Relaxed surfaces of Ba6Cm2Mo3O18 (R-3)

Miller indices refer to the conventional cell with roughly a = 6.0 Å, c = 87.1 Å. A slab's termination, or an adsorbate's site, needn't be the most stable one. Unless it was free, the lattice is the bulk crystal's, which may come from another functional.

A (10-17) slab with O2H added as an adsorbate (Ba24Cm8HMo12O74, net moment 55 μB), relaxed in r2SCAN+U with the first 36 atoms held:
119
Lattice="5.976 0 0 -2.988 31.422 0 0 0 25.5261" pbc="T T F"
O 2.873 20.617 5.661
Ba -0.151 8.395 6.917
O 3.336 8.776 6.882
O 0.335 30.309 7.241
Mo 2.885 20.366 7.343
Ba 2.874 29.929 7.357
O 4.852 3.887 7.58
O -0.167 11.148 7.719
Ba 3.033 11.136 7.663
O 1.635 19.085 7.733
O 1.182 6.336 7.805
O 4.149 19.123 7.791
Ba 3.09 1.407 7.989
O 1.612 3.767 8.027
O 5.819 0.97 8.127
O 3.315 14.149 8.073
O -1.728 21.68 8.069
Cm -0.088 23.164 8.068
O 1.613 21.641 8.201
Mo 0.173 4.793 8.331
Ba -0.088 14.04 8.289
O 1.656 25.04 8.266
O -1.925 27.628 8.284
O -1.608 24.982 8.4
O 4.759 6.36 8.688
Cm 2.933 7.589 8.688
Ba 2.951 17.025 8.672
Mo 2.991 26.173 8.788
O -0.261 16.789 9.03
O 1.237 9.283 9.131
Cm -0.033 29.245 9.08
O 1.634 27.551 9.176
O 4.49 9.464 9.438
Ba -0.053 19.81 9.456
Mo -0.011 10.642 9.569
O -1.728 30.66 9.586
O 1.476 11.918 9.714
O 1.559 30.685 9.862
Mo 0.022 0.815 9.952
O 4.723 12.107 9.952
O 0.183 4.627 10.144
Cm 2.942 13.627 10.147
O 1.463 1.875 10.206
Ba 2.976 22.783 10.216
O -0.094 23.038 10.204
O 4.597 1.964 10.35
Ba 3.01 4.316 10.381
O 1.232 15.021 10.473
O 3.198 25.946 10.578
O -1.417 15.058 10.744
Ba 0.039 25.792 10.72
Mo -0.109 16.533 10.821
O 2.795 7.228 10.891
Ba -0.091 7.27 11.004
O 1.323 17.639 11.131
O -1.405 17.725 11.296
O 0.152 10.336 11.441
Ba 2.947 28.93 11.364
O -0.224 28.667 11.521
Ba 2.964 10.134 11.623
Ba 3.043 0.243 11.909
O 0.13 0.286 11.903
O 1.332 21.261 11.85
O -1.398 21.338 11.954
O 1.403 23.937 12.236
Mo 0.013 22.465 12.252
Ba -0.09 13.116 12.355
O 2.939 13.066 12.439
Ba -0.119 3.276 12.52
O -1.259 24.013 12.476
O 4.253 5.584 12.566
O 2.691 2.857 12.702
O 1.456 5.701 12.681
O 0.012 15.865 12.836
Ba 2.891 16.085 12.799
Cm 2.998 25.356 12.937
Mo 2.891 6.776 13.006
O 4.367 8.214 13.022
O 1.284 26.961 13.014
O 1.686 8.356 13.104
O -1.445 27.052 13.287
Ba -0.037 19.034 13.433
Mo -0.009 28.37 13.406
O 1.427 29.607 13.542
Cm -0.07 9.702 13.801
O 4.194 11.193 13.843
O -1.29 29.739 13.805
O 1.573 11.335 14.135
O 0.118 22.382 14.057
O 4.161 1.215 14.241
Ba 2.948 21.857 14.243
Cm 0.052 0.04 14.32
Mo 2.904 12.716 14.283
Mo 2.759 2.762 14.516
O 1.631 14 14.583
O 4.403 13.77 14.682
Ba 0.083 25.024 14.745
O 1.32 3.79 14.809
O 2.989 6.706 14.799
O 4.243 17.24 14.78
O 1.615 17.257 14.834
Ba -0.171 6.099 14.959
Cm -0.054 15.736 14.985
O 2.663 24.958 15.034
O -1.762 19.813 15.08
O 1.7 19.823 15.088
O 1.797 1.27 15.213
O 4.057 3.73 15.189
O 0.123 27.927 15.277
Ba 2.931 27.925 15.34
Mo 2.95 18.548 15.542
O 0.122 8.603 15.604
Ba 2.871 9.335 15.598
H -1.073 12.371 16.085
O 2.632 30.272 16.113
Ba 0.13 30.625 16.05
O 3.064 11.958 16.192
O 4.408 11.765 16.674
O 2.968 18.363 17.23

A (10-17) slab with O2H added as an adsorbate (Ba24Cm8HMo12O74, net moment 50.3 μB), relaxed in r2SCAN+U with the first 36 atoms held:
119
Lattice="5.976 0 0 -2.988 31.422 0 0 0 25.5261" pbc="T T F"
O 2.873 20.617 5.661
Ba -0.151 8.395 6.917
O 3.336 8.776 6.882
O 0.335 30.309 7.241
Mo 2.885 20.366 7.343
Ba 2.874 29.929 7.357
O 4.852 3.887 7.58
O -0.167 11.148 7.719
Ba 3.033 11.136 7.663
O 1.635 19.085 7.733
O 1.182 6.336 7.805
O 4.149 19.123 7.791
Ba 3.09 1.407 7.989
O 1.612 3.767 8.027
O 5.819 0.97 8.127
O 3.315 14.149 8.073
O -1.728 21.68 8.069
Cm -0.088 23.164 8.068
O 1.613 21.641 8.201
Mo 0.173 4.793 8.331
Ba -0.088 14.04 8.289
O 1.656 25.04 8.266
O -1.925 27.628 8.284
O -1.608 24.982 8.4
O 4.759 6.36 8.688
Cm 2.933 7.589 8.688
Ba 2.951 17.025 8.672
Mo 2.991 26.173 8.788
O -0.261 16.789 9.03
O 1.237 9.283 9.131
Cm -0.033 29.245 9.08
O 1.634 27.551 9.176
O 4.49 9.464 9.438
Ba -0.053 19.81 9.456
Mo -0.011 10.642 9.569
O -1.728 30.66 9.586
O 1.473 11.926 9.71
O 1.551 30.68 9.869
Mo 0.023 0.832 9.953
O 4.728 12.114 9.963
O 0.187 4.626 10.148
O 1.467 1.873 10.208
Cm 2.958 13.622 10.155
Ba 2.97 22.795 10.192
O -0.069 23.075 10.212
O 4.602 1.963 10.359
Ba 3.021 4.392 10.384
O 1.244 15.046 10.475
O 3.191 25.929 10.597
Ba 0.034 25.826 10.719
O -1.403 15.068 10.793
Mo -0.084 16.537 10.822
O 2.788 7.214 10.954
Ba -0.096 7.296 11.013
O 1.339 17.675 11.1
O -1.38 17.742 11.299
O 0.151 10.341 11.441
Ba 2.951 28.971 11.351
O -0.219 28.607 11.527
Ba 2.947 10.131 11.636
O 1.35 21.309 11.84
O 0.133 0.268 11.907
Ba 3.047 0.29 11.896
O -1.396 21.355 11.908
Mo 0.005 22.465 12.218
O 1.384 24.001 12.267
O 2.79 13.002 12.434
Ba -0.028 13.11 12.351
O -1.311 24.038 12.439
Ba -0.104 3.387 12.529
O 4.261 5.58 12.595
O 2.695 2.845 12.73
O 1.45 5.692 12.7
Ba 2.931 16.075 12.819
O 0.079 15.924 12.852
Cm 2.99 25.389 12.858
Mo 2.882 6.799 13.006
O 4.345 8.239 12.992
O 1.324 26.937 13.039
O 1.663 8.348 13.193
O -1.427 26.985 13.258
Ba 0.002 18.952 13.448
Mo -0.015 28.393 13.408
O 1.414 29.587 13.53
Cm -0.057 9.723 13.833
O -1.323 29.693 13.794
O 4.194 11.261 13.881
O 0.08 22.423 14.019
O 1.55 11.348 14.23
Ba 2.978 21.829 14.218
Cm 0.047 0.085 14.314
O 4.107 1.133 14.287
Mo 2.956 12.741 14.289
Mo 2.742 2.771 14.543
O 4.374 13.915 14.519
O 1.633 14 14.618
Ba 0.031 25.041 14.651
O 1.338 3.818 14.84
O 3.013 6.712 14.809
O 4.283 17.255 14.812
O 1.66 17.268 14.871
O 2.832 24.948 14.865
Ba -0.243 6.191 14.969
Cm -0.005 15.704 15
O -1.728 19.834 15.041
O 1.738 19.838 15.058
O 4.079 3.681 15.208
O 1.757 1.289 15.257
O 0.104 27.891 15.256
Ba 2.937 27.947 15.308
Mo 2.992 18.557 15.541
O -0.358 8.655 15.67
Ba 3.028 9.338 15.657
H 1.228 11.668 16.041
O 2.624 30.267 16.083
Ba 0.131 30.677 16.063
O 3.056 12.085 16.243
O 1.815 11.639 16.832
O 3.016 18.425 17.233

A (10-17) slab with O2H added as an adsorbate (Ba24Cm8HMo12O74, net moment 55 μB), relaxed in r2SCAN+U with the first 36 atoms held:
119
Lattice="5.976 0 0 -2.988 31.422 0 0 0 25.5261" pbc="T T F"
O 2.873 20.617 5.661
Ba -0.151 8.395 6.917
O 3.336 8.776 6.882
O 0.335 30.309 7.241
Mo 2.885 20.366 7.343
Ba 2.874 29.929 7.357
O 4.852 3.887 7.58
O -0.167 11.148 7.719
Ba 3.033 11.136 7.663
O 1.635 19.085 7.733
O 1.182 6.336 7.805
O 4.149 19.123 7.791
Ba 3.09 1.407 7.989
O 1.612 3.767 8.027
O 5.819 0.97 8.127
O 3.315 14.149 8.073
O -1.728 21.68 8.069
Cm -0.088 23.164 8.068
O 1.613 21.641 8.201
Mo 0.173 4.793 8.331
Ba -0.088 14.04 8.289
O 1.656 25.04 8.266
O -1.925 27.628 8.284
O -1.608 24.982 8.4
O 4.759 6.36 8.688
Cm 2.933 7.589 8.688
Ba 2.951 17.025 8.672
Mo 2.991 26.173 8.788
O -0.261 16.789 9.03
O 1.237 9.283 9.131
Cm -0.033 29.245 9.08
O 1.634 27.551 9.176
O 4.49 9.464 9.438
Ba -0.053 19.81 9.456
Mo -0.011 10.642 9.569
O -1.728 30.66 9.586
O 1.475 11.879 9.764
Mo 0.022 0.805 9.95
O 1.566 30.688 9.87
O 4.746 12.087 9.987
O 0.19 4.628 10.147
O 1.462 1.874 10.206
Cm 2.96 13.633 10.158
Ba 2.98 22.788 10.216
O -0.091 23.043 10.205
O 4.595 1.964 10.347
Ba 3.022 4.286 10.355
O 1.234 15.012 10.452
O 3.2 25.947 10.578
Ba 0.04 25.795 10.718
O -1.404 15.057 10.774
Mo -0.077 16.535 10.821
Ba -0.109 7.246 10.992
O 2.804 7.252 11.007
O 1.362 17.638 11.092
O -1.365 17.728 11.315
Ba 2.948 28.933 11.373
O 0.128 10.295 11.519
O -0.224 28.681 11.534
Ba 2.954 10.137 11.642
Ba 3.043 0.244 11.916
O 0.134 0.295 11.909
O 1.345 21.269 11.852
O -1.384 21.339 11.953
O 1.401 23.95 12.235
Mo 0.023 22.471 12.253
O 2.822 13.019 12.433
Ba -0.02 13.135 12.367
Ba -0.114 3.236 12.505
O -1.261 24.009 12.481
O 4.248 5.562 12.591
O 2.683 2.871 12.7
O 1.413 5.704 12.722
O 0.092 15.885 12.835
Ba 2.942 16.1 12.813
Cm 3.004 25.362 12.941
Mo 2.869 6.761 12.972
O 4.398 8.228 13.019
O 1.294 26.979 13.019
O 1.689 8.371 13.2
O -1.436 27.056 13.293
Ba 0.008 19.05 13.435
Mo -0.007 28.376 13.413
O 1.423 29.626 13.554
Cm -0.053 9.702 13.697
O -1.293 29.743 13.817
O 4.213 11.244 13.888
O 1.556 11.319 14.126
O 0.13 22.387 14.057
O 4.179 1.257 14.23
Ba 2.974 21.875 14.246
Cm 0.049 0.043 14.331
Mo 2.961 12.75 14.279
Mo 2.756 2.778 14.515
O 4.373 13.901 14.533
O 1.622 13.963 14.631
O 1.303 3.792 14.806
O 3.04 6.742 14.783
O 1.669 17.27 14.841
O 4.296 17.262 14.783
Ba 0.087 25.026 14.754
Ba -0.265 6.07 14.906
Cm 0.004 15.756 14.992
O 2.66 24.96 15.04
O -1.719 19.837 15.076
O 1.742 19.834 15.098
O 1.813 1.275 15.208
O 4.04 3.763 15.2
O 0.127 27.935 15.286
Ba 2.934 27.929 15.348
O -0.179 8.837 15.537
Mo 3.003 18.568 15.546
Ba 2.959 9.377 15.551
H 1.156 11.678 15.972
O 2.627 30.277 16.128
Ba 0.129 30.621 16.059
O 2.998 12.044 16.217
O 1.732 11.614 16.766
O 3.028 18.384 17.234

A (10-17) slab (Ba24Cm8Mo12O72, net moment 56 μB), relaxed in r2SCAN+U with the first 36 atoms held:
116
Lattice="5.976 0 0 -2.988 31.422 0 0 0 25.5261" pbc="T T F"
O 2.873 20.617 5.661
Ba -0.151 8.395 6.917
O 3.336 8.776 6.882
O 0.335 30.309 7.241
Mo 2.885 20.366 7.343
Ba 2.874 29.929 7.357
O 4.852 3.887 7.58
O -0.167 11.148 7.719
Ba 3.033 11.136 7.663
O 1.635 19.085 7.733
O 1.182 6.336 7.805
O 4.149 19.123 7.791
Ba 3.09 1.407 7.989
O 1.612 3.767 8.027
O 5.819 0.97 8.127
O 3.315 14.149 8.073
O -1.728 21.68 8.069
Cm -0.088 23.164 8.068
O 1.613 21.641 8.201
Mo 0.173 4.793 8.331
Ba -0.088 14.04 8.289
O 1.656 25.04 8.266
O -1.925 27.628 8.284
O -1.608 24.982 8.4
O 4.759 6.36 8.688
Cm 2.933 7.589 8.688
Ba 2.951 17.025 8.672
Mo 2.991 26.173 8.788
O -0.261 16.789 9.03
O 1.237 9.283 9.131
Cm -0.033 29.245 9.08
O 1.634 27.551 9.176
O 4.49 9.464 9.438
Ba -0.053 19.81 9.456
Mo -0.011 10.642 9.569
O -1.728 30.66 9.586
O 1.426 11.963 9.672
O 1.563 30.691 9.872
Mo 0.024 0.811 9.95
O 4.68 12.102 9.967
O 0.199 4.639 10.149
Cm 2.928 13.628 10.124
O 1.466 1.877 10.204
Ba 2.976 22.784 10.219
O -0.098 23.033 10.204
O 4.601 1.971 10.347
Ba 3.042 4.298 10.341
O 1.19 15.017 10.511
O 3.198 25.946 10.578
Ba 0.038 25.794 10.72
O 4.513 15.067 10.804
Mo -0.122 16.549 10.826
Ba -0.091 7.307 11.027
O 2.831 7.336 11.038
O 1.298 17.662 11.136
O -1.431 17.737 11.276
Ba 2.948 28.933 11.369
O 0.173 10.386 11.451
O -0.226 28.666 11.532
Ba 3.035 10.059 11.606
O 0.138 0.295 11.905
Ba 3.046 0.252 11.91
O 1.329 21.26 11.853
O -1.399 21.332 11.963
O 1.399 23.938 12.235
Ba -0.114 13.172 12.268
Mo 0.011 22.467 12.253
O 2.644 12.759 12.405
Ba -0.1 3.277 12.507
O -1.264 24.006 12.473
O 4.273 5.604 12.563
O 2.712 2.888 12.688
O 1.442 5.77 12.712
O -0.007 15.914 12.84
Ba 2.871 16.136 12.818
Cm 2.999 25.358 12.942
Mo 2.912 6.797 12.976
O 1.291 26.967 13.024
O 4.468 8.277 13.094
O 1.781 8.449 13.301
O -1.436 27.044 13.3
Ba -0.06 19.06 13.449
Mo -0.009 28.372 13.411
O 1.423 29.617 13.549
O -1.297 29.734 13.811
Cm 0.025 9.749 13.966
O 4.239 11.313 13.987
O 0.119 22.381 14.059
O 4.173 1.236 14.225
Mo 2.872 12.698 14.206
Cm 0.054 0.046 14.32
Ba 2.94 21.881 14.251
Mo 2.771 2.775 14.504
O 1.532 13.973 14.489
O 4.205 13.898 14.619
O 1.323 3.79 14.793
O 3.055 6.659 14.795
O 4.224 17.266 14.789
Ba 0.083 25.023 14.751
O 1.827 11.364 14.932
O 1.596 17.258 14.87
Ba -0.224 6.096 14.953
Cm -0.061 15.741 14.975
O 2.656 24.919 15.034
O -1.771 19.834 15.123
O 1.691 19.827 15.093
O 1.81 1.275 15.191
O 4.059 3.74 15.201
O 0.128 27.934 15.287
Ba 2.93 27.935 15.342
Ba 3.102 9.07 15.638
Mo 2.943 18.564 15.566
O -0.316 8.603 15.747
Ba 0.131 30.628 16.047
O 2.631 30.277 16.12
O 2.953 18.372 17.255
